Relaxed point defects in Bi4Si3O12 (I-43d)

Each is one defect in a periodic cell, named by the atoms that it adds and removes. Nearby atoms may have rearranged, and its site needn't be the most stable one. Unless it was free, the lattice is the bulk crystal's, which may come from another functional.

One Si vacancy (Bi16O48Si11, charge -4), loosely relaxed in r2SCAN:
75
Lattice="0 0 -10.3084 0 10.3084 0 10.3084 0 0" pbc="T T T"
Si 7.681 1.318 -10.299
O 1.227 7.111 -9.996
O 1.234 3.076 -9.905
O 9.143 8.368 -9.923
O 8.896 2.192 -9.667
Bi 9.455 4.276 -9.46
Bi 1.105 0.928 -9.439
O 6.955 0.43 -9.147
O 3.113 1.224 -9.112
O 3.198 4.727 -9.108
Si 0.052 7.737 -9.052
O 7.327 4.593 -8.959
O 4.619 8.922 -8.949
Bi 6.632 8.598 -8.655
Bi 3.458 7.075 -8.585
O 5.525 6.388 -8.286
O 0.779 8.89 -8.166
O 9.769 6.52 -8.13
Si 6.422 5.154 -7.732
O 0.778 1.416 -7.3
O 9.765 3.785 -7.333
O 5.529 3.917 -7.18
Bi 3.463 3.231 -6.879
Bi 6.639 1.709 -6.808
O 4.622 1.383 -6.512
O 7.327 5.721 -6.507
Si 0.052 2.568 -6.412
O 3.2 5.58 -6.359
O 3.111 9.085 -6.35
O 6.96 9.876 -6.318
Bi 9.455 6.032 -6.003
Bi 1.099 9.379 -6.026
O 8.899 8.115 -5.79
O 1.235 7.231 -5.563
O 9.144 1.936 -5.54
O 1.228 3.194 -5.47
Si 7.682 8.988 -5.162
Si 2.586 6.39 -5.117
O 6.498 2.171 -4.655
O 3.961 3.356 -4.675
O 6.503 8.045 -4.541
Bi 4.274 9.451 -4.501
O 3.769 7.253 -4.368
Bi 5.941 5.945 -4.324
O 1.975 5.482 -3.885
O 8.274 9.908 -3.944
Si 5.149 2.614 -3.813
O 8.113 5.694 -3.822
O 2.204 9.757 -3.815
Bi 8.587 1.726 -3.459
Bi 1.789 3.408 -3.37
O 0.406 1.226 -3.144
O 9.925 3.907 -3.121
O 4.539 1.372 -3
O 5.758 3.848 -2.905
Si 1.309 -0.001 -2.578
Si 9.021 5.152 -2.578
O 5.758 6.459 -2.248
O 4.536 8.936 -2.154
O 9.927 6.396 -2.035
O 0.405 9.082 -2.013
Bi 1.79 6.899 -1.788
Bi 8.586 8.579 -1.698
O 2.204 0.551 -1.342
O 8.114 4.609 -1.334
O 1.976 4.823 -1.275
Si 5.146 7.693 -1.342
O 8.278 0.399 -1.208
O 3.77 3.054 -0.788
Bi 5.94 4.364 -0.828
Bi 4.27 0.856 -0.652
O 6.503 2.26 -0.615
O 3.957 6.952 -0.481
O 6.495 8.14 -0.499
Si 2.585 3.916 -0.041

One Si vacancy (Bi16O48Si11, charge -3, atomic moments summing to 0.8 μB), loosely relaxed in r2SCAN:
75
Lattice="0 0 -10.3084 0 10.3084 0 10.3084 0 0" pbc="T T T"
Si 7.7 1.313 -10.273
O 1.172 7.055 -9.986
O 1.249 3.077 -9.887
O 9.08 8.342 -9.913
O 8.89 2.215 -9.638
Bi 1.041 0.907 -9.473
Bi 9.464 4.293 -9.445
O 7.044 0.391 -9.098
O 3.059 1.076 -9.136
O 3.201 4.749 -9.129
Si 0.016 7.724 -9.053
O 7.332 4.633 -8.956
O 4.672 8.974 -8.82
Bi 6.816 8.597 -8.577
Bi 3.388 6.891 -8.499
O 5.518 6.41 -8.275
O 0.737 8.907 -8.208
O 9.723 6.534 -8.107
Si 6.428 5.176 -7.718
O 0.753 1.411 -7.336
O 9.764 3.802 -7.323
O 5.545 3.926 -7.177
Bi 3.495 3.145 -6.879
Bi 6.702 1.726 -6.819
O 4.683 1.352 -6.626
O 7.318 5.757 -6.489
Si 0.053 2.566 -6.429
O 3.196 5.588 -6.407
O 3.165 9.084 -6.433
O 6.991 9.869 -6.337
Bi 1.14 9.398 -6.092
Bi 9.455 6.041 -5.98
O 8.913 8.129 -5.785
O 1.26 7.249 -5.621
O 9.142 1.942 -5.548
O 1.249 3.162 -5.492
Si 7.697 8.998 -5.15
Si 2.594 6.4 -5.15
O 6.495 2.159 -4.667
O 3.971 3.325 -4.712
O 6.513 8.065 -4.519
Bi 4.295 9.439 -4.484
O 3.784 7.256 -4.407
Bi 5.953 5.969 -4.274
O 1.98 5.495 -3.924
O 8.274 9.922 -3.93
Si 5.151 2.604 -3.818
O 8.109 5.719 -3.801
O 2.192 9.715 -3.844
Bi 8.595 1.753 -3.465
Bi 1.786 3.412 -3.403
O 0.407 1.223 -3.203
O 9.933 3.927 -3.149
O 4.529 1.363 -3.012
O 5.736 3.839 -2.902
Si 9.021 5.152 -2.571
Si 1.288 10.299 -2.624
O 5.775 6.497 -2.168
O 4.511 8.927 -2.195
O 9.914 6.399 -2.013
O 0.366 9.084 -2.037
Bi 1.761 6.901 -1.77
Bi 8.563 8.615 -1.715
O 2.176 0.552 -1.39
O 8.119 4.567 -1.342
O 2.008 4.821 -1.292
Si 5.109 7.731 -1.306
O 8.312 0.414 -1.189
Bi 5.969 4.332 -0.814
Bi 4.234 0.853 -0.681
O 3.773 3.029 -0.744
O 6.488 2.23 -0.556
O 3.912 7.069 -0.407
O 6.372 8.278 -0.394
Si 2.579 3.913 -0.053

One Bi vacancy (Bi15O48Si12, charge -3), loosely relaxed in r2SCAN:
75
Lattice="0 0 -10.3084 0 10.3084 0 10.3084 0 0" pbc="T T T"
Si 7.691 1.264 -10.297
Si 2.582 3.938 -10.275
O 1.202 7.001 -9.942
O 9.086 8.284 -9.936
O 8.849 2.136 -9.618
O 1.338 3.258 -9.549
Bi 9.594 4.106 -9.469
O 7.002 0.368 -9.109
O 3.398 4.813 -9.143
O 3.249 0.738 -8.979
O 7.258 4.541 -8.991
Si 0.015 7.688 -9.045
Bi 6.904 8.57 -8.574
Bi 3.437 6.904 -8.548
O 5.545 6.417 -8.25
O 0.696 8.843 -8.172
O 4.813 9.033 -8.225
O 9.68 6.476 -8.148
Si 3.937 0.03 -7.73
Si 6.422 5.128 -7.74
O 9.703 3.744 -7.342
O 0.751 1.334 -7.054
O 5.505 3.903 -7.139
O 4.809 1.171 -6.925
Bi 6.902 1.761 -6.875
Bi 3.385 3.387 -6.924
O 2.967 9.708 -6.563
O 7.332 5.67 -6.495
Si 0.03 2.58 -6.372
O 3.169 5.506 -6.407
O 7.178 9.935 -6.39
Bi 0.837 9.593 -6.202
Bi 9.502 6.007 -6.051
O 1.317 7.259 -5.764
O 8.901 8.083 -5.795
O 9.035 2.076 -5.499
O 1.164 3.395 -5.499
Si 2.568 6.421 -5.18
Si 7.733 9.01 -5.164
O 6.414 2.055 -4.767
O 3.902 3.171 -4.805
O 3.814 7.33 -4.637
O 6.502 8.13 -4.556
Bi 6.007 6.006 -4.301
Bi 4.259 9.502 -4.302
Si 5.127 2.568 -3.889
O 2.057 5.542 -3.893
O 8.324 9.919 -3.944
O 8.132 5.751 -3.809
O 2.163 9.682 -3.835
Bi 8.568 1.733 -3.407
Bi 1.761 3.433 -3.407
O 0.366 1.199 -3.308
O 4.54 1.318 -3.053
O 9.936 3.916 -3.125
O 5.671 3.813 -2.979
Si 1.265 0.013 -2.621
Si 9.011 5.145 -2.575
O 5.757 6.502 -2.177
O 4.516 8.902 -2.226
O 9.922 6.366 -1.987
O 0.375 9.083 -2.027
Bi 1.738 6.9 -1.74
Bi 8.591 8.59 -1.719
O 2.137 0.696 -1.466
O 8.084 4.519 -1.404
O 2.077 4.807 -1.272
Si 5.147 7.734 -1.299
O 8.286 0.373 -1.225
Bi 6.007 4.257 -0.807
Bi 4.107 0.836 -0.718
O 6.478 2.162 -0.629
O 3.746 2.964 -0.598
O 3.921 7.181 -0.373
O 6.367 8.326 -0.389

One Bi vacancy (Bi15O48Si12, charge -2, atomic moments summing to 0.9 μB), loosely relaxed in r2SCAN:
75
Lattice="0 0 -10.3084 0 10.3084 0 10.3084 0 0" pbc="T T T"
Si 7.674 1.257 -10.294
Si 2.568 3.946 -10.279
O 1.21 7.007 -9.949
O 9.088 8.279 -9.929
O 8.818 2.151 -9.615
O 1.308 3.252 -9.564
Bi 9.559 4.119 -9.449
O 7.009 0.359 -9.1
O 3.379 4.812 -9.143
Si 0.017 7.673 -9.051
O 3.248 0.726 -9.01
O 7.281 4.563 -8.993
Bi 3.438 6.91 -8.56
Bi 6.906 8.557 -8.575
O 5.547 6.416 -8.261
O 4.814 9.038 -8.255
O 9.697 6.445 -8.158
O 0.7 8.815 -8.157
Si 3.947 0.026 -7.743
Si 6.427 5.14 -7.738
O 9.696 3.73 -7.335
O 0.742 1.306 -7.062
O 5.521 3.912 -7.138
O 4.809 1.172 -6.943
Bi 6.911 1.748 -6.872
Bi 3.398 3.402 -6.91
O 2.976 9.702 -6.575
O 7.344 5.689 -6.501
Si 0.029 2.565 -6.365
O 3.171 5.522 -6.397
O 7.179 9.928 -6.389
Bi 0.86 9.557 -6.191
Bi 9.497 5.995 -6.041
O 8.927 8.09 -5.785
O 1.316 7.281 -5.745
O 9.041 2.047 -5.501
O 1.166 3.377 -5.501
Si 2.57 6.427 -5.168
Si 7.741 9.012 -5.161
O 6.413 2.044 -4.764
O 3.911 3.17 -4.788
O 3.807 7.342 -4.616
O 6.505 8.131 -4.559
Bi 6.008 6.007 -4.303
Bi 4.265 9.491 -4.316
Si 5.14 2.571 -3.882
O 2.046 5.545 -3.893
O 2.153 9.698 -3.865
O 8.33 9.915 -3.938
O 8.13 5.748 -3.804
Bi 8.562 1.73 -3.411
Bi 1.745 3.437 -3.402
O 0.36 1.208 -3.301
O 9.926 3.915 -3.124
O 4.561 1.317 -3.028
O 5.691 3.806 -2.966
Si 1.259 0.015 -2.636
Si 9.013 5.147 -2.567
O 5.751 6.506 -2.177
O 4.529 8.932 -2.217
O 9.917 6.37 -1.979
O 0.382 9.086 -2.03
Bi 1.732 6.899 -1.75
Bi 8.595 8.589 -1.718
O 2.153 0.701 -1.495
O 8.089 4.529 -1.379
O 2.051 4.807 -1.269
Si 5.15 7.744 -1.296
O 8.28 0.379 -1.224
Bi 4.116 0.862 -0.757
Bi 5.995 4.267 -0.812
O 6.443 2.148 -0.611
O 3.734 2.974 -0.606
O 3.92 7.185 -0.381
O 6.373 8.332 -0.392

One interstitial O atom (Bi16O49Si12, charge -2), loosely relaxed in r2SCAN:
77
Lattice="0 0 -10.3084 0 10.3084 0 10.3084 0 0" pbc="T T T"
Si 2.585 3.86 -10.277
O 1.252 7.104 -9.921
O 9.123 8.328 -9.936
O 8.993 2.115 -9.789
O 1.384 2.932 -9.679
Bi 9.465 4.233 -9.464
Bi 0.947 0.797 -9.433
O 6.995 0.434 -9.221
O 3.126 4.798 -9.063
O 7.366 4.484 -8.956
Si 0.015 7.692 -9.028
O 3.063 0.569 -8.92
Bi 3.487 6.907 -8.58
Bi 6.98 8.644 -8.616
O 5.564 6.306 -8.448
O 9.71 6.453 -8.157
O 4.828 9.043 -8.221
O 0.611 8.906 -8.119
Si 6.42 5.091 -7.769
Si 3.866 10.234 -7.646
O 9.661 3.692 -7.385
O 0.71 1.332 -7.335
O 5.468 3.883 -7.258
O 4.686 1.1 -6.86
Bi 3.399 3.419 -6.885
O 7.641 9.785 -6.769
Bi 6.866 1.603 -6.557
Si 0 2.518 -6.464
O 7.281 5.703 -6.532
O 2.909 9.528 -6.535
O 3.197 5.548 -6.37
Bi 9.396 5.99 -5.99
Bi 0.763 9.362 -5.952
O 1.319 7.272 -5.709
O 8.942 8.021 -5.732
O 9.127 1.846 -5.577
O 1.163 3.211 -5.553
Si 7.747 9.174 -5.192
Si 2.584 6.42 -5.127
O 3.789 3.179 -4.762
O 6.795 0.331 -4.735
O 6.443 2.863 -4.707
O 6.493 8.179 -4.685
O 3.804 7.329 -4.535
Bi 4.363 9.494 -4.364
Bi 6.003 6.069 -4.332
O 8.847 9.668 -3.964
O 1.999 5.524 -3.895
Si 5.09 2.836 -3.829
O 8.124 5.827 -3.806
O 2.155 9.738 -3.819
Bi 8.464 1.486 -3.49
Bi 1.639 3.384 -3.427
O 9.868 3.95 -3.202
O 0.391 1.264 -3.076
O 4.696 1.453 -3.032
O 5.271 4.089 -2.803
Si 1.32 0.03 -2.557
Si 9.006 5.177 -2.597
O 5.841 6.63 -2.214
O 4.522 9.02 -2.224
O 9.948 6.382 -1.996
Bi 8.663 8.545 -1.791
O 0.481 9.119 -1.842
Bi 1.77 6.855 -1.732
O 2.275 0.656 -1.374
O 8.083 4.635 -1.37
O 8.264 0.354 -1.304
Si 5.183 7.82 -1.328
O 1.968 4.733 -1.2
Bi 4.398 0.902 -0.928
Bi 5.975 4.404 -0.79
O 6.568 2.274 -0.743
O 3.856 2.987 -0.496
O 6.381 8.473 -0.468
O 3.971 7.174 -0.423
Si 7.712 1.297 -0.079

One interstitial O atom (Bi16O49Si12, charge -1, atomic moments summing to 0.9 μB), loosely relaxed in r2SCAN:
77
Lattice="0 0 -10.3084 0 10.3084 0 10.3084 0 0" pbc="T T T"
Si 2.596 3.862 -10.286
O 1.246 7.096 -9.916
O 9.106 8.313 -9.915
O 9.002 2.128 -9.784
O 1.395 2.95 -9.662
Bi 9.464 4.251 -9.461
Bi 0.947 0.818 -9.446
O 7.034 0.427 -9.195
O 3.162 4.796 -9.076
O 7.365 4.507 -8.952
Si 0.017 7.692 -9.018
O 3.066 0.595 -8.937
Bi 6.939 8.623 -8.668
Bi 3.469 6.903 -8.577
O 5.576 6.355 -8.416
O 4.825 9.069 -8.247
O 9.721 6.456 -8.138
O 0.62 8.915 -8.124
Si 6.43 5.122 -7.762
Si 3.881 10.273 -7.669
O 9.639 3.697 -7.371
O 0.705 1.336 -7.343
O 5.477 3.9 -7.257
O 4.711 1.157 -6.914
Bi 3.382 3.436 -6.884
O 7.494 9.747 -6.675
Bi 6.831 1.787 -6.639
Si 10.306 2.519 -6.466
O 7.293 5.706 -6.514
O 2.935 9.585 -6.533
O 3.185 5.551 -6.377
Bi 9.407 5.988 -5.992
Bi 0.804 9.389 -5.976
O 8.934 8.045 -5.761
O 1.326 7.295 -5.725
O 9.125 1.83 -5.582
O 1.164 3.209 -5.556
Si 2.571 6.422 -5.133
Si 7.747 9.102 -5.126
O 6.785 0.321 -4.903
O 6.435 2.842 -4.767
O 3.79 3.177 -4.757
O 6.502 8.156 -4.581
O 3.793 7.314 -4.522
Bi 4.327 9.455 -4.355
Bi 6.003 6.033 -4.3
O 1.965 5.525 -3.911
O 8.789 9.67 -3.916
Si 5.1 2.815 -3.846
O 8.126 5.805 -3.799
O 2.154 9.72 -3.814
Bi 8.548 1.516 -3.471
Bi 1.658 3.404 -3.431
O 9.854 3.907 -3.189
O 0.389 1.243 -3.1
O 4.753 1.418 -3.058
O 5.34 4.052 -2.817
Si 1.323 0.018 -2.554
Si 9.005 5.155 -2.588
O 5.828 6.599 -2.188
O 4.521 9.003 -2.213
O 9.95 6.361 -1.997
Bi 8.664 8.534 -1.772
O 0.479 9.115 -1.834
Bi 1.762 6.847 -1.725
O 2.275 0.678 -1.394
O 8.086 4.615 -1.357
O 8.283 0.358 -1.295
Si 5.162 7.796 -1.319
O 1.97 4.729 -1.21
Bi 4.406 0.901 -0.932
Bi 5.98 4.388 -0.78
O 6.567 2.259 -0.719
O 3.852 2.983 -0.529
O 3.953 7.161 -0.412
O 6.364 8.45 -0.446
Si 7.728 1.297 -0.069

One interstitial Si atom (Bi16O48Si13, charge +4), loosely relaxed in r2SCAN:
77
Lattice="0 0 -10.3084 0 10.3084 0 10.3084 0 0" pbc="T T T"
O 9.207 2.293 -10.09
O 8.832 7.956 -10.027
Bi 1.018 0.914 -9.821
O 1.2 7.445 -9.795
O 1.475 2.958 -9.63
Bi 9.5 4.377 -9.521
O 3.223 4.775 -9.084
O 2.97 0.591 -8.965
Si 10.088 7.706 -9.042
O 7.957 0.368 -8.922
O 7.38 4.455 -8.921
Bi 3.306 6.875 -8.604
Bi 6.71 8.222 -8.648
O 5.581 6.326 -8.433
O 4.756 9.079 -8.336
O 9.736 6.483 -8.059
O 10.08 9.119 -8.101
Si 6.513 5.153 -7.735
Si 3.862 10.305 -7.736
Si 9.018 10.306 -7.735
O 10.079 1.184 -7.366
O 9.733 3.822 -7.41
O 4.75 1.227 -7.138
O 5.581 3.978 -7.037
Bi 3.304 3.435 -6.865
Bi 6.706 2.08 -6.824
O 7.381 5.851 -6.55
O 2.975 9.701 -6.507
O 7.956 9.934 -6.55
Si 10.085 2.599 -6.427
O 3.227 5.535 -6.385
Bi 9.501 5.928 -5.946
O 1.474 7.348 -5.835
O 1.196 2.859 -5.673
Bi 1.021 9.394 -5.649
O 8.827 2.348 -5.444
O 9.208 8.014 -5.378
Si 2.645 6.424 -5.146
Si 7.949 8.997 -5.134
O 6.529 8.24 -4.879
O 6.25 1.894 -4.779
O 3.876 3.219 -4.75
O 3.851 7.322 -4.512
Bi 6.038 6.04 -4.307
Bi 4.425 9.436 -4.3
O 1.934 5.544 -3.971
Si 5.083 2.584 -3.853
O 8.29 9.983 -3.911
O 8.136 5.787 -3.802
O 2.149 9.607 -3.753
Bi 1.692 3.423 -3.47
Bi 8.533 1.785 -3.357
O 0.344 1.177 -3.286
O 9.901 3.929 -3.216
O 4.501 1.347 -2.962
O 5.797 3.759 -2.974
Si 9.019 5.152 -2.58
Si 1.215 10.307 -2.581
O 5.792 6.54 -2.186
O 4.507 8.959 -2.2
O 9.904 6.372 -1.945
O 0.349 9.122 -1.88
Bi 8.536 8.519 -1.804
Bi 1.694 6.879 -1.691
O 2.146 0.701 -1.409
O 8.135 4.519 -1.358
Si 5.085 7.721 -1.308
O 8.299 0.321 -1.249
O 1.938 4.758 -1.192
Bi 4.422 0.87 -0.863
Bi 6.037 4.263 -0.854
O 3.854 2.983 -0.64
O 3.876 7.093 -0.41
O 6.257 8.408 -0.385
O 6.528 2.059 -0.284
Si 7.95 1.307 -0.028
Si 2.645 3.881 -0.012

One interstitial Si atom (Bi16O48Si13, charge +3, atomic moments summing to 0.7 μB), loosely relaxed in r2SCAN:
77
Lattice="0 0 -10.3084 0 10.3084 0 10.3084 0 0" pbc="T T T"
Si 2.628 3.857 -10.295
O 9.2 2.256 -10.074
O 8.819 7.794 -10.132
O 1.199 7.498 -9.797
Bi 1.066 0.841 -9.749
O 1.486 2.908 -9.587
Bi 9.498 4.341 -9.523
O 3.163 4.784 -9.061
Si 10.049 7.685 -9.09
O 7.807 0.397 -8.94
O 3.018 0.528 -8.909
O 7.383 4.447 -8.921
Bi 6.734 8.172 -8.674
Bi 3.293 6.89 -8.586
O 5.569 6.313 -8.44
O 4.815 9.053 -8.304
O 9.858 9.11 -8.221
O 9.754 6.465 -8.082
Si 8.888 0.012 -7.766
Si 6.511 5.155 -7.741
Si 3.973 10.302 -7.684
O 9.943 1.194 -7.37
O 9.743 3.818 -7.403
O 4.859 1.286 -7.243
O 5.572 3.999 -7.037
Bi 3.318 3.427 -6.863
Bi 6.753 2.151 -6.782
O 7.392 5.849 -6.567
O 7.84 9.969 -6.553
Si 10.073 2.588 -6.419
O 3.21 5.517 -6.361
O 3.208 9.78 -6.345
Bi 9.513 5.962 -5.957
O 1.464 7.324 -5.824
Bi 1.044 9.422 -5.812
O 1.211 2.785 -5.694
O 9.185 8.049 -5.505
O 8.854 2.41 -5.379
Si 7.938 9.011 -5.159
Si 2.643 6.435 -5.128
O 6.251 1.92 -4.756
O 6.558 8.215 -4.848
O 3.871 3.215 -4.75
O 3.855 7.337 -4.515
Bi 6.028 6.072 -4.326
Bi 4.39 9.491 -4.28
O 1.95 5.551 -3.936
O 8.296 10.002 -3.941
Si 5.081 2.607 -3.839
O 8.137 5.798 -3.808
O 2.247 9.733 -3.76
Bi 1.691 3.404 -3.446
Bi 8.563 1.783 -3.316
O 9.907 3.929 -3.207
O 0.369 1.245 -3.146
O 5.776 3.798 -2.97
O 4.498 1.389 -2.93
Si 9.021 5.156 -2.595
Si 1.261 10.303 -2.589
O 5.765 6.549 -2.195
O 4.464 8.967 -2.126
O 9.927 6.374 -1.993
O 0.375 9.084 -1.955
Bi 8.568 8.487 -1.871
Bi 1.71 6.87 -1.719
O 8.137 4.534 -1.367
O 2.169 0.621 -1.337
Si 5.069 7.718 -1.289
O 8.307 0.276 -1.235
O 1.903 4.721 -1.171
Bi 4.414 0.841 -0.85
Bi 6.03 4.283 -0.861
O 3.854 2.978 -0.601
O 6.547 2.089 -0.387
O 3.877 7.054 -0.384
O 6.258 8.391 -0.388
Si 7.93 1.301 -0.052

One interstitial Bi atom (Bi17O48Si12, charge +3), loosely relaxed in r2SCAN:
77
Lattice="0 0 -10.3084 0 10.3084 0 10.3084 0 0" pbc="T T T"
O 1.359 2.95 -9.863
O 1.231 7.168 -9.947
Bi 1.101 0.865 -9.752
O 9.127 8.545 -9.785
O 8.91 2.041 -9.515
Bi 9.418 4.255 -9.431
O 7.122 0.265 -9.168
O 3.119 4.733 -9.096
O 3.053 0.665 -8.982
Si 0.019 7.714 -9.019
O 7.304 4.463 -8.924
Bi 3.276 6.841 -8.657
Bi 6.642 8.296 -8.61
O 5.489 6.325 -8.435
O 4.683 9.052 -8.377
O 9.677 6.446 -8.226
O 0.598 8.885 -8.008
Si 6.412 5.15 -7.75
Bi 9.024 10.307 -7.795
Si 3.868 0.002 -7.735
O 0.587 1.406 -7.476
O 9.682 3.849 -7.282
O 4.712 1.23 -7.081
O 5.501 3.969 -7.063
Bi 6.668 2.001 -6.873
Bi 3.291 3.454 -6.843
O 7.302 5.851 -6.583
Si 0.02 2.589 -6.473
O 3.024 9.677 -6.496
O 3.131 5.566 -6.405
O 7.171 10.041 -6.348
Bi 9.415 6.045 -6.058
O 8.926 8.239 -5.958
O 9.124 1.803 -5.679
O 1.362 7.346 -5.655
Bi 1.064 9.433 -5.744
O 1.243 3.144 -5.561
Si 7.728 9.035 -5.161
Si 2.609 6.427 -5.122
O 6.385 2.097 -4.788
O 3.901 3.221 -4.749
O 6.499 8.123 -4.618
O 3.844 7.312 -4.534
Bi 6.007 5.96 -4.321
Bi 4.447 9.408 -4.289
Si 5.138 2.632 -3.868
O 1.996 5.527 -3.914
O 8.371 9.834 -3.891
O 8.138 5.771 -3.839
O 2.236 9.615 -3.766
Bi 8.632 1.693 -3.487
Bi 1.732 3.433 -3.394
O 0.441 1.177 -3.281
O 9.908 3.918 -3.21
O 4.618 1.347 -3.01
O 5.752 3.839 -2.969
Si 1.326 0 -2.59
Si 9.023 5.159 -2.599
O 5.745 6.477 -2.226
O 4.623 8.969 -2.178
O 9.907 6.399 -1.988
O 0.432 9.143 -1.888
Bi 1.73 6.877 -1.802
Bi 8.626 8.632 -1.699
O 2.249 0.677 -1.411
O 8.138 4.547 -1.36
O 8.358 0.474 -1.293
O 1.988 4.784 -1.279
Si 5.132 7.681 -1.32
Bi 4.462 0.909 -0.904
Bi 6.009 4.366 -0.879
O 3.844 3.002 -0.668
O 6.5 2.202 -0.585
O 3.891 7.091 -0.443
O 6.377 8.198 -0.388
Si 2.605 3.879 -0.077
Si 7.707 1.273 -0.03

One interstitial Bi atom (Bi17O48Si12, charge +2, atomic moments summing to 0.8 μB), loosely relaxed in r2SCAN:
77
Lattice="0 0 -10.3084 0 10.3084 0 10.3084 0 0" pbc="T T T"
O 1.243 7.068 -9.941
O 9.165 8.425 -9.916
O 1.359 2.965 -9.808
O 8.936 2.129 -9.698
Bi 1.047 0.866 -9.616
Bi 9.431 4.267 -9.454
O 7.12 0.309 -9.214
O 3.135 4.749 -9.093
O 3.067 0.648 -8.983
Si 0.044 7.714 -9.039
O 7.306 4.446 -8.913
Bi 6.688 8.243 -8.688
Bi 3.277 6.86 -8.646
O 5.492 6.308 -8.453
O 4.74 9.061 -8.388
O 9.679 6.498 -8.178
O 0.723 8.884 -8.104
Bi 8.797 10.291 -7.755
Si 3.915 0.002 -7.747
Si 6.417 5.152 -7.748
O 0.726 1.423 -7.391
O 9.681 3.809 -7.321
O 4.753 1.242 -7.108
O 5.5 3.991 -7.041
Bi 3.284 3.445 -6.852
Bi 6.703 2.056 -6.806
O 7.305 5.867 -6.587
Si 0.045 2.593 -6.46
O 3.065 9.672 -6.509
O 3.143 5.559 -6.405
O 7.123 10 -6.281
Bi 9.431 6.04 -6.046
Bi 1.048 9.443 -5.878
O 8.94 8.182 -5.796
O 1.363 7.342 -5.696
O 9.163 1.889 -5.58
O 1.245 3.241 -5.559
Si 2.604 6.435 -5.139
Si 7.726 9.015 -5.089
O 3.898 3.195 -4.767
O 6.382 2.072 -4.721
O 3.841 7.329 -4.567
O 6.499 8.121 -4.517
Bi 5.989 5.968 -4.32
Bi 4.404 9.437 -4.303
O 2.01 5.544 -3.914
O 8.366 9.886 -3.878
Si 5.11 2.62 -3.846
O 8.118 5.738 -3.835
O 2.229 9.678 -3.816
Bi 8.64 1.723 -3.438
Bi 1.735 3.436 -3.399
O 0.446 1.21 -3.227
O 9.919 3.921 -3.182
O 4.549 1.352 -2.993
O 5.684 3.853 -2.958
Si 1.333 0.001 -2.593
Si 9.016 5.154 -2.595
O 5.682 6.456 -2.232
O 4.547 8.956 -2.194
O 9.918 6.387 -2.009
O 0.445 9.101 -1.96
Bi 1.734 6.872 -1.793
Bi 8.638 8.59 -1.748
O 2.23 0.632 -1.371
O 8.118 4.567 -1.358
O 8.361 0.425 -1.309
O 2.008 4.765 -1.278
Si 5.107 7.688 -1.343
Bi 4.404 0.875 -0.884
Bi 5.989 4.343 -0.869
O 6.495 2.189 -0.667
O 3.84 2.983 -0.623
O 6.38 8.232 -0.466
O 3.895 7.113 -0.423
Si 7.723 1.296 -0.096
Si 2.6 3.874 -0.052

O in place of one Si atom (Bi16O49Si11, charge +2), loosely relaxed in r2SCAN:
76
Lattice="0 0 -10.3084 0 10.3084 0 10.3084 0 0" pbc="T T T"
Si 7.677 1.191 -10.284
O 9.248 8.256 -9.928
O 1.506 7.208 -9.755
O 1.306 2.918 -9.704
O 8.924 2.074 -9.635
Bi 0.576 0.859 -9.446
Bi 9.44 4.276 -9.409
O 7.002 0.306 -9.084
O 3.128 4.693 -9.093
O 7.353 4.291 -8.86
Si 0.128 7.732 -8.95
O 2.899 0.647 -8.714
Bi 3.534 6.72 -8.724
O 5.596 6.136 -8.596
Bi 6.673 8.492 -8.559
O 4.448 8.504 -8.248
O 9.866 6.446 -8.131
O 0.599 9.004 -8.043
Si 6.5 5.086 -7.724
O 3.599 0.271 -7.627
O 0.331 1.342 -7.376
O 4.796 1.682 -7.381
O 9.671 3.864 -7.263
O 5.589 4.056 -6.861
Bi 6.914 1.717 -6.841
Bi 3.488 3.41 -6.838
O 3.107 5.848 -6.674
O 7.386 5.935 -6.646
O 2.876 0.155 -6.492
Si 10.237 2.591 -6.413
O 6.984 9.9 -6.362
Bi 9.476 6.017 -6.021
Bi 0.575 9.515 -5.942
O 8.953 8.224 -5.84
O 1.314 7.505 -5.723
O 1.23 3.079 -5.569
O 9.027 2.018 -5.477
Si 2.579 6.593 -5.265
Si 7.698 9.055 -5.148
O 6.339 1.873 -4.74
O 3.924 3.178 -4.722
O 3.839 7.392 -4.625
O 6.549 8.124 -4.485
Bi 6.05 6.007 -4.319
Bi 4.349 9.491 -4.271
O 2.035 5.562 -4.111
O 8.398 9.937 -3.967
Si 5.161 2.554 -3.846
O 8.159 5.786 -3.795
O 2.225 9.771 -3.83
Bi 1.723 3.415 -3.49
Bi 8.593 1.722 -3.356
O 9.92 3.93 -3.223
O 0.41 1.234 -3.111
O 5.812 3.775 -2.983
O 4.533 1.345 -2.93
Si 9.04 5.14 -2.575
Si 1.333 10.301 -2.563
O 5.809 6.463 -2.215
O 4.551 8.917 -2.186
O 0.452 9.019 -2.038
O 9.955 6.343 -1.932
Bi 1.758 6.842 -1.786
Bi 8.658 8.521 -1.705
O 2.192 0.539 -1.282
O 8.159 4.523 -1.339
Si 5.186 7.677 -1.336
O 8.399 0.318 -1.153
O 1.921 4.735 -1.23
Bi 6.044 4.246 -0.875
Bi 4.307 0.832 -0.847
O 6.522 2.113 -0.657
O 3.776 2.937 -0.606
O 3.942 6.976 -0.504
O 6.361 8.285 -0.386
Si 2.518 3.796 -0.047
